Relaxed structures from a DFT study of these cases:
- the reaction Hf* + NH3(g) → Hf(NH3)* at a top Hf atom (originally bonded to 5 F and 1 O) on amorphous HfO2 with 6.7 F per nm²
- the reaction Hf(NH3)* + 4 F* → Hf vacancy + HfF4(NH3)(g) at a top Hf atom (originally bonded to 5 F and 1 O) on amorphous HfO2 with 6.7 F per nm²
- the reaction Hf* + 4 F* → Hf vacancy + HfF4(g) at a top Hf atom (originally bonded to 5 F and 1 O) on amorphous HfO2 with 6.7 F per nm²
- the reaction Hf* + 4 F* + NH3(g) → Hf vacancy + HfF4(NH3)(g) at a top Hf atom (originally bonded to 5 F and 1 O) on amorphous HfO2 with 6.7 F per nm²
- a top Hf atom (originally bonded to 5 F and 1 O) carrying 1 NH3 on amorphous HfO2 with 6.7 F per nm²

They can include metastable forms and reference structures, such as a clean host or a free molecule. Learned potentials proposed many of the starting structures, and made any amorphous part.

A slab (F8H9Hf28NO55), relaxed in r2SCAN+rVV10 with the first 49 atoms held:
101
Lattice="11.0452 0 0 -0.3012 10.8186 0 0 0 32.5" pbc="T T F"
H 3.936 6.808 6
O 4.147 7.473 6.655
H 0.503 1.544 7.021
H 2.618 3.776 7.005
O 1.034 0.885 7.479
O 1.971 3.436 7.627
H 6.892 8.544 7.691
O 1.544 9.102 7.869
O 9.528 8.735 8.066
Hf 3.057 7.979 8.209
H 4.377 10.627 8.22
O 2.018 6.307 8.3
O 4.565 9.685 8.312
O 6.901 8.257 8.61
Hf -0.088 9.996 8.559
O 10.165 4.413 8.75
Hf 2.333 1.742 8.914
O 4.261 1.958 8.916
Hf 1.026 4.792 8.981
H 6.879 6.044 8.958
O 9.872 0.572 9.287
O 6.962 5.309 9.578
O 7.571 2.533 9.751
Hf 8.725 8.243 9.782
O 1.72 0.124 9.932
Hf 5.617 9.168 10.042
O 1.548 3.061 10.13
Hf 8.717 4.309 10.109
O 3.958 7.954 10.117
Hf 5.618 2.347 10.356
O 9.403 6.454 10.389
O 10.53 9.066 10.431
O 5.564 0.263 10.567
Hf 8.797 1.012 10.78
O 7.66 9.826 10.836
O 0.983 5.385 10.872
O 5.046 4.194 10.951
O 6.887 7.56 10.973
O 9.74 2.813 11.216
Hf 6.206 5.764 11.69
O 1.466 8.172 11.661
Hf 0.733 10.249 11.7
Hf -0.152 6.857 11.828
Hf 0.517 3.438 11.92
O 7.726 4.499 11.956
O 4.279 2.079 12.061
O 6.846 1.814 12.203
Hf 3.387 7.977 12.179
O 5.192 9.052 12.168
O 9.942 0.191 12.266
O 0.978 1.482 12.338
O 4.201 6.103 12.365
O 2.776 10.172 12.548
Hf 5.187 0.297 12.627
O 10.309 5.032 12.58
Hf 4.037 3.958 12.792
O 9.41 8.116 12.779
Hf 7.392 8.66 12.759
O 2.109 3.918 13.155
O 6.848 6.824 13.42
O 6.714 10.458 13.484
Hf 7.467 3.132 13.628
O 0.411 9.917 13.702
O 5.727 4.279 13.89
O 0.394 6.871 13.909
Hf 10.771 1.066 13.986
O -0.051 3.142 14.227
O 2.98 8.092 14.237
O 8.821 1.73 14.296
O 4.451 0.019 14.516
Hf 10.283 5.156 14.566
O 8.348 4.692 14.688
Hf 10.126 8.592 14.744
Hf 2.186 10.048 14.733
O 3.945 2.784 14.939
O 7.892 8.73 14.863
O 1.586 1.199 15.043
O 6.482 1.833 15.038
O 3.202 5.191 15.111
Hf 7.878 0.115 15.155
Hf 1.866 3.312 15.184
Hf 7.464 6.591 15.41
Hf 1.901 6.833 15.441
O 9.581 10.522 15.367
F 5.328 6.499 15.541
O 9.498 6.817 15.579
O 0.804 5.026 15.819
O 0.93 8.675 15.787
Hf 4.851 4.506 15.918
Hf 4.822 1.255 15.995
F 6.784 4.851 16.544
F 3.056 10.748 16.681
F 6.142 10.783 16.681
F 2.546 3.222 17.054
F 7.202 7.376 17.166
F 5.175 2.857 17.269
F 2.522 7.067 17.271
N 4.497 5.403 17.982
H 3.716 6.067 17.974
H 5.337 5.914 18.243
H 4.315 4.695 18.685

A slab (F8H9Hf28NO55), relaxed in r2SCAN+rVV10 with the first 49 atoms held:
101
Lattice="11.0452 0 0 -0.3012 10.8186 0 0 0 32.5" pbc="T T F"
H 3.936 6.808 6
O 4.147 7.473 6.655
H 0.503 1.544 7.021
H 2.618 3.776 7.005
O 1.034 0.885 7.479
O 1.971 3.436 7.627
H 6.892 8.544 7.691
O 1.544 9.102 7.869
O 9.528 8.735 8.066
Hf 3.057 7.979 8.209
H 4.377 10.627 8.22
O 2.018 6.307 8.3
O 4.565 9.685 8.312
O 6.901 8.257 8.61
Hf -0.088 9.996 8.559
O 10.165 4.413 8.75
Hf 2.333 1.742 8.914
O 4.261 1.958 8.916
Hf 1.026 4.792 8.981
H 6.879 6.044 8.958
O 9.872 0.572 9.287
O 6.962 5.309 9.578
O 7.571 2.533 9.751
Hf 8.725 8.243 9.782
O 1.72 0.124 9.932
Hf 5.617 9.168 10.042
O 1.548 3.061 10.13
Hf 8.717 4.309 10.109
O 3.958 7.954 10.117
Hf 5.618 2.347 10.356
O 9.403 6.454 10.389
O 10.53 9.066 10.431
O 5.564 0.263 10.567
Hf 8.797 1.012 10.78
O 7.66 9.826 10.836
O 0.983 5.385 10.872
O 5.046 4.194 10.951
O 6.887 7.56 10.973
O 9.74 2.813 11.216
Hf 6.206 5.764 11.69
O 1.466 8.172 11.661
Hf 0.733 10.249 11.7
Hf -0.152 6.857 11.828
Hf 0.517 3.438 11.92
O 7.726 4.499 11.956
O 4.279 2.079 12.061
O 6.846 1.814 12.203
Hf 3.387 7.977 12.179
O 5.192 9.052 12.168
O 9.941 0.17 12.275
O 0.962 1.469 12.344
O 4.18 6.127 12.314
Hf 5.171 0.312 12.626
O 10.309 5.038 12.591
O 2.772 10.19 12.566
Hf 4.056 4.015 12.813
O 9.414 8.113 12.802
Hf 7.378 8.668 12.772
O 2.095 3.808 13.139
O 6.819 6.834 13.439
O 6.696 10.455 13.498
Hf 7.439 3.144 13.608
O 5.785 4.315 13.689
O 0.433 9.913 13.742
O 0.418 6.871 13.904
Hf 10.766 1.059 13.992
O -0.064 3.146 14.236
O 3.017 8.139 14.239
O 8.831 1.712 14.287
O 4.432 0.128 14.525
Hf 10.28 5.155 14.57
O 8.35 4.666 14.749
Hf 2.227 10.094 14.744
O 3.216 5.227 14.794
Hf 10.101 8.584 14.753
O 7.893 8.729 14.883
O 6.516 1.848 15.045
O 1.596 1.248 15.081
O 3.963 2.899 15.07
Hf 1.873 3.342 15.112
Hf 7.886 0.117 15.156
Hf 7.402 6.448 15.382
Hf 1.927 6.846 15.355
O 9.597 10.51 15.391
O 9.455 6.802 15.542
F 5.274 6.598 15.683
O 0.827 5.045 15.789
O 1.006 8.615 15.85
Hf 4.882 1.371 16.018
F 6.476 4.653 16.328
Hf 4.436 4.773 16.317
F 6.492 0 16.711
F 3.101 10.812 16.697
F 2.699 3.784 17.048
F 3.053 6.424 17.027
F 7.284 7.032 17.257
F 5.023 2.859 17.442
H 5.793 6.201 18.243
N 5.055 5.509 18.418
H 4.315 5.952 18.949
H 5.462 4.763 18.972

A slab (F8H9Hf28NO55), relaxed in r2SCAN+rVV10 with the first 49 atoms held:
101
Lattice="11.0452 0 0 -0.3012 10.8186 0 0 0 32.5" pbc="T T F"
H 3.936 6.808 6
O 4.147 7.473 6.655
H 0.503 1.544 7.021
H 2.618 3.776 7.005
O 1.034 0.885 7.479
O 1.971 3.436 7.627
H 6.892 8.544 7.691
O 1.544 9.102 7.869
O 9.528 8.735 8.066
Hf 3.057 7.979 8.209
H 4.377 10.627 8.22
O 2.018 6.307 8.3
O 4.565 9.685 8.312
O 6.901 8.257 8.61
Hf -0.088 9.996 8.559
O 10.165 4.413 8.75
Hf 2.333 1.742 8.914
O 4.261 1.958 8.916
Hf 1.026 4.792 8.981
H 6.879 6.044 8.958
O 9.872 0.572 9.287
O 6.962 5.309 9.578
O 7.571 2.533 9.751
Hf 8.725 8.243 9.782
O 1.72 0.124 9.932
Hf 5.617 9.168 10.042
O 1.548 3.061 10.13
Hf 8.717 4.309 10.109
O 3.958 7.954 10.117
Hf 5.618 2.347 10.356
O 9.403 6.454 10.389
O 10.53 9.066 10.431
O 5.564 0.263 10.567
Hf 8.797 1.012 10.78
O 7.66 9.826 10.836
O 0.983 5.385 10.872
O 5.046 4.194 10.951
O 6.887 7.56 10.973
O 9.74 2.813 11.216
Hf 6.206 5.764 11.69
O 1.466 8.172 11.661
Hf 0.733 10.249 11.7
Hf -0.152 6.857 11.828
Hf 0.517 3.438 11.92
O 7.726 4.499 11.956
O 4.279 2.079 12.061
O 6.846 1.814 12.203
Hf 3.387 7.977 12.179
O 5.192 9.052 12.168
O 9.942 0.188 12.269
O 0.975 1.477 12.345
O 4.204 6.107 12.348
O 2.774 10.178 12.548
Hf 5.184 0.3 12.628
O 10.312 5.033 12.581
Hf 4.053 3.979 12.808
O 9.412 8.112 12.786
Hf 7.388 8.652 12.764
O 2.112 3.854 13.146
O 6.831 6.813 13.427
O 6.725 10.451 13.473
Hf 7.454 3.123 13.635
O 0.419 9.921 13.713
O 5.719 4.243 13.917
O 0.4 6.866 13.907
Hf 10.772 1.065 13.991
O -0.047 3.147 14.219
O 2.996 8.108 14.231
O 8.83 1.726 14.304
O 4.161 10.806 14.52
Hf 10.29 5.154 14.565
O 8.358 4.683 14.686
Hf 10.125 8.576 14.749
Hf 2.194 10.043 14.737
O 3.226 5.206 14.916
O 7.888 8.712 14.871
O 6.497 1.791 15.023
O 3.942 2.742 14.97
Hf 7.89 0.093 15.148
O 1.578 1.228 15.084
Hf 1.886 3.325 15.134
Hf 7.442 6.524 15.401
Hf 1.934 6.819 15.408
O 9.591 10.506 15.37
F 5.303 6.485 15.587
O 9.485 6.803 15.573
O 0.831 5.014 15.804
O 0.952 8.65 15.788
Hf 4.862 1.232 15.994
Hf 4.731 4.509 16.013
F 6.726 4.753 16.475
F 3.056 10.76 16.687
F 6.177 10.751 16.689
F 2.852 3.695 16.971
F 2.622 6.974 17.218
F 7.211 7.247 17.197
F 5.199 2.793 17.304
N 4.697 5.489 18.07
H 5.507 6.108 18.13
H 3.855 6.057 18.174
H 4.744 4.814 18.825
